Relaxed structures: Fd-3m LuRh2(110) on Fm-3m Cu(100)

1 cell of LuRh2(110) on 6 of Cu(100), with [1-10] along [011]; the film is strained by +2.5% and −3.4% in the plane and +0.3% along its normal. The learned potential PET-MAD placed the film on the substrate, for up to three pairs of terminations. DFT then relaxed up to 6 Å on each side of the interface, with the rest of the substrate held and the rest of the film rigid, and the same atoms of each slab alone.

The interface (42 Cu, 10 Lu and 20 Rh atoms), relaxed in r2SCAN+rVV10:
72
Lattice="5.0479 0 0 0 7.5718 0 0 0 38.4" pbc="T T F"
Cu 0 2.523 7.431
Cu 2.524 2.523 7.431
Cu 0 5.047 7.431
Cu 2.524 5.047 7.431
Cu 0 7.57 7.431
Cu 2.524 7.57 7.431
Cu 1.261 1.261 9.149
Cu 3.785 1.261 9.149
Cu 1.261 3.784 9.149
Cu 3.785 3.784 9.149
Cu 1.261 6.308 9.149
Cu 3.785 6.308 9.149
Cu 0.001 0.001 10.927
Cu 2.525 0.001 10.927
Cu 0.001 2.525 10.927
Cu 2.525 2.525 10.927
Cu 0.001 5.049 10.927
Cu 2.525 5.049 10.927
Cu 1.262 1.262 12.681
Cu 3.786 1.262 12.681
Cu 1.262 3.786 12.681
Cu 3.786 3.786 12.681
Cu 1.262 6.31 12.681
Cu 3.786 6.31 12.681
Cu 2.525 2.534 14.45
Cu 5.047 2.534 14.45
Cu 0.001 7.561 14.45
Cu 2.523 7.561 14.45
Cu 0 5.048 14.473
Cu 2.524 5.048 14.473
Cu 1.262 1.254 16.186
Cu 3.786 1.269 16.186
Cu 1.262 3.791 16.244
Cu 3.786 6.303 16.244
Cu 3.787 3.785 16.264
Cu 1.262 6.309 16.265
Cu 2.576 0.065 17.962
Cu 4.994 0.065 17.965
Cu 0.054 2.457 17.964
Cu 2.472 2.458 17.961
Cu 0 5.046 18.044
Cu 2.524 5.046 18.043
Rh 3.785 3.543 19.699
Rh 1.263 6.548 19.698
Rh 0 1.259 20.603
Rh 2.524 1.26 20.611
Lu 1.262 3.936 20.619
Lu 3.787 6.155 20.618
Rh 3.787 3.023 22.173
Rh 1.259 7.066 22.172
Lu 3.785 0.299 23.338
Lu 1.26 2.219 23.339
Rh 2.523 5.044 23.328
Rh 5.046 5.045 23.335
Rh 3.783 3.202 24.736
Rh 1.262 6.887 24.737
Rh 0 1.259 25.963
Rh 2.525 1.257 25.966
Lu 1.261 4.083 25.965
Lu 3.786 6.007 25.964
Rh 3.786 3.131 27.32
Rh 1.261 6.958 27.321
Lu 3.785 0.323 28.497
Lu 1.262 2.191 28.495
Rh 0.009 5.036 28.55
Rh 2.533 5.051 28.547
Rh 3.784 3.231 29.971
Rh 1.263 6.857 29.971
Rh 0.004 1.261 30.977
Rh 2.53 1.254 30.978
Lu 1.262 3.943 31.027
Lu 3.788 6.138 31.025

The strained slab of Fd-3m LuRh2(110) alone (10 Lu and 20 Rh atoms), relaxed in r2SCAN+rVV10:
30
Lattice="5.0479 0 0 0 7.5718 0 0 0 25.6" pbc="T T F"
Rh 3.783 3.403 7.093
Rh 1.259 6.673 7.094
Lu 1.26 4.008 8.12
Lu 3.783 6.063 8.121
Rh 2.521 1.252 8.274
Rh 5.045 1.252 8.274
Rh 3.783 3.133 9.623
Rh 1.257 6.942 9.623
Lu 3.782 0.297 10.79
Lu 1.258 2.206 10.791
Rh 2.521 5.038 10.87
Rh 5.044 5.038 10.873
Rh 3.78 3.158 12.21
Rh 1.259 6.918 12.21
Rh 2.521 1.25 13.457
Rh 5.044 1.253 13.454
Lu 1.258 4.077 13.456
Lu 3.783 6 13.455
Rh 3.782 3.124 14.812
Rh 1.257 6.951 14.812
Lu 3.782 0.316 15.988
Lu 1.259 2.184 15.987
Rh 0.006 5.029 16.041
Rh 2.53 5.044 16.038
Rh 3.781 3.224 17.463
Rh 1.259 6.85 17.462
Rh 2.526 1.247 18.469
Rh 0.001 1.254 18.469
Lu 1.259 3.936 18.518
Lu 3.785 6.131 18.517

The interface (42 Cu, 10 Lu and 20 Rh atoms), relaxed in r2SCAN+rVV10:
72
Lattice="5.0479 0 0 0 7.5718 0 0 0 38.4" pbc="T T F"
Cu 0 2.523 6.958
Cu 2.524 2.523 6.958
Cu 0 5.047 6.958
Cu 2.524 5.047 6.958
Cu 0 7.57 6.958
Cu 2.524 7.57 6.958
Cu 1.261 1.261 8.676
Cu 3.785 1.261 8.676
Cu 1.261 3.784 8.676
Cu 3.785 3.784 8.676
Cu 1.261 6.308 8.676
Cu 3.785 6.308 8.676
Cu 0.001 0.001 10.453
Cu 2.525 0.001 10.453
Cu 0.001 2.525 10.453
Cu 2.525 2.525 10.453
Cu 0.001 5.049 10.453
Cu 2.525 5.049 10.453
Cu 1.262 1.262 12.207
Cu 3.786 1.262 12.207
Cu 1.262 3.786 12.207
Cu 3.786 3.786 12.207
Cu 1.262 6.31 12.207
Cu 3.786 6.31 12.207
Cu 2.526 0.013 13.931
Cu 5.045 0.013 13.931
Cu 2.524 2.545 14.03
Cu 5.046 2.545 14.03
Cu 2.529 5.007 14.006
Cu 5.042 5.007 14.006
Cu 1.262 6.325 15.633
Cu 1.261 1.214 15.706
Cu 3.785 1.205 15.748
Cu 3.786 6.381 15.667
Cu 3.784 3.777 15.909
Cu 1.261 3.785 15.954
Cu 4.983 5.379 17.45
Cu 2.531 2.219 17.542
Cu 5.037 2.219 17.542
Cu 2.587 5.383 17.454
Cu 1.256 7.46 17.805
Cu 3.781 0.163 18.233
Rh 1.26 3.903 18.897
Lu 3.783 3.551 19.854
Rh 0.002 6.2 19.931
Rh 2.509 6.204 19.936
Lu 1.259 1.39 20.053
Rh 3.783 0.508 21.204
Rh 1.257 4.416 21.374
Rh 2.528 2.441 22.538
Rh 5.037 2.441 22.541
Lu 3.782 5.261 22.562
Lu 1.258 7.164 22.587
Rh 3.782 0.538 23.851
Rh 1.26 4.302 23.893
Lu 1.258 1.462 25.164
Lu 3.784 3.386 25.163
Rh 2.522 6.208 25.165
Rh 5.045 6.21 25.162
Rh 1.26 4.3 26.435
Rh 3.784 0.514 26.529
Rh 2.527 2.431 27.775
Rh 5.043 2.431 27.78
Lu 3.783 5.264 27.758
Lu 1.26 7.173 27.767
Rh 1.265 4.353 28.989
Rh 3.782 0.604 29.206
Rh 5.046 6.204 30.249
Rh 2.523 6.203 30.255
Lu 1.26 1.427 30.354
Lu 3.785 3.551 30.434
Rh 1.262 3.949 31.499

The strained slab of Fd-3m LuRh2(110) alone (10 Lu and 20 Rh atoms), relaxed in r2SCAN+rVV10:
30
Lattice="5.0479 0 0 0 7.5718 0 0 0 25.92" pbc="T T F"
Rh 1.258 3.942 6.627
Lu 3.781 3.547 7.693
Lu 1.258 1.429 7.792
Rh 0 6.176 7.901
Rh 2.514 6.176 7.903
Rh 3.781 0.575 8.965
Rh 1.256 4.299 9.149
Lu 1.256 7.157 10.342
Rh 2.521 2.411 10.377
Rh 5.042 2.41 10.379
Lu 3.781 5.241 10.372
Rh 3.78 0.497 11.642
Rh 1.257 4.319 11.677
Lu 1.255 1.443 12.969
Lu 3.781 3.366 12.968
Rh 2.519 6.188 12.97
Rh 5.042 6.19 12.967
Rh 1.256 4.281 14.24
Rh 3.781 0.494 14.334
Rh 2.524 2.411 15.58
Rh 5.04 2.412 15.585
Lu 3.78 5.244 15.563
Lu 1.257 7.153 15.572
Rh 1.262 4.333 16.794
Rh 3.779 0.584 17.011
Rh 2.52 6.183 18.06
Rh 5.043 6.184 18.054
Lu 1.256 1.407 18.159
Lu 3.782 3.532 18.239
Rh 1.259 3.93 19.304

The interface (42 Cu, 10 Lu and 20 Rh atoms), relaxed in r2SCAN+rVV10:
72
Lattice="5.0479 0 0 0 7.5718 0 0 0 38.4" pbc="T T F"
Cu 0 2.523 7.112
Cu 2.524 2.523 7.112
Cu 0 5.047 7.112
Cu 2.524 5.047 7.112
Cu 0 7.57 7.112
Cu 2.524 7.57 7.112
Cu 1.261 1.261 8.829
Cu 3.785 1.261 8.829
Cu 1.261 3.784 8.829
Cu 3.785 3.784 8.829
Cu 1.261 6.308 8.829
Cu 3.785 6.308 8.829
Cu 0.001 0.001 10.607
Cu 2.525 0.001 10.607
Cu 0.001 2.525 10.607
Cu 2.525 2.525 10.607
Cu 0.001 5.049 10.607
Cu 2.525 5.049 10.607
Cu 1.262 1.262 12.361
Cu 3.786 1.262 12.361
Cu 1.262 3.786 12.361
Cu 3.786 3.786 12.361
Cu 1.262 6.31 12.361
Cu 3.786 6.31 12.361
Cu 0 5.054 14.128
Cu 2.524 5.052 14.127
Cu 0 7.567 14.127
Cu 2.524 7.565 14.129
Cu 0 2.529 14.173
Cu 2.524 2.517 14.173
Cu 1.266 1.188 15.918
Cu 3.781 1.187 15.918
Cu 1.257 3.859 15.916
Cu 3.79 3.859 15.916
Cu 1.264 6.309 15.914
Cu 3.788 6.309 15.914
Cu 5.046 2.48 17.518
Cu 2.522 2.568 17.515
Cu 2.526 5.219 17.681
Cu 0.002 7.4 17.681
Cu 2.526 0.217 17.98
Cu 0.003 4.835 17.97
Rh 1.265 6.306 19.732
Rh 3.789 6.305 19.731
Lu 0.004 1.444 19.884
Lu 2.528 3.594 19.883
Rh 2.528 0.63 20.943
Rh 0.004 4.409 20.943
Rh 1.265 2.519 22.305
Rh 3.789 2.52 22.306
Lu 2.527 5.377 22.366
Lu 0.004 7.234 22.368
Rh 2.527 0.597 23.56
Rh 0.004 4.443 23.559
Lu 0.003 1.558 24.902
Lu 2.529 3.482 24.901
Rh 1.267 6.304 24.902
Rh 3.79 6.306 24.9
Rh 2.528 0.626 26.212
Rh 0.004 4.413 26.213
Rh 1.266 2.519 27.521
Rh 3.79 2.521 27.522
Lu 2.527 5.34 27.57
Lu 0.004 7.266 27.569
Rh 2.531 0.624 28.803
Rh 0.007 4.412 28.804
Rh 1.268 6.305 30.095
Rh 3.79 6.305 30.096
Lu 0.006 1.482 30.294
Lu 2.531 3.549 30.291
Rh 2.53 0.909 31.318
Rh 0.007 4.137 31.319

The strained slab of Fd-3m LuRh2(110) alone (10 Lu and 20 Rh atoms), relaxed in r2SCAN+rVV10:
30
Lattice="5.0479 0 0 0 7.5718 0 0 0 25.6" pbc="T T F"
Lu 0.004 1.421 7.06
Lu 2.527 3.617 7.061
Rh 1.267 6.304 7.142
Rh 3.791 6.308 7.141
Rh 2.527 0.719 8.127
Rh 0.002 4.321 8.127
Rh 1.268 2.523 9.531
Rh 3.792 2.518 9.531
Lu 2.527 5.377 9.581
Lu 0.003 7.235 9.582
Rh 2.526 0.595 10.779
Rh 0.003 4.446 10.779
Lu 0.002 1.56 12.123
Lu 2.527 3.483 12.122
Rh 1.266 6.305 12.124
Rh 3.789 6.307 12.121
Rh 2.526 0.627 13.434
Rh 0.002 4.415 13.434
Rh 1.264 2.52 14.742
Rh 3.789 2.522 14.743
Lu 2.526 5.341 14.792
Lu 0.003 7.267 14.79
Rh 2.53 0.626 16.024
Rh 0.005 4.413 16.026
Rh 1.267 6.306 17.317
Rh 3.788 6.306 17.318
Lu 0.005 1.483 17.516
Lu 2.53 3.55 17.512
Rh 2.529 0.91 18.54
Rh 0.006 4.139 18.54
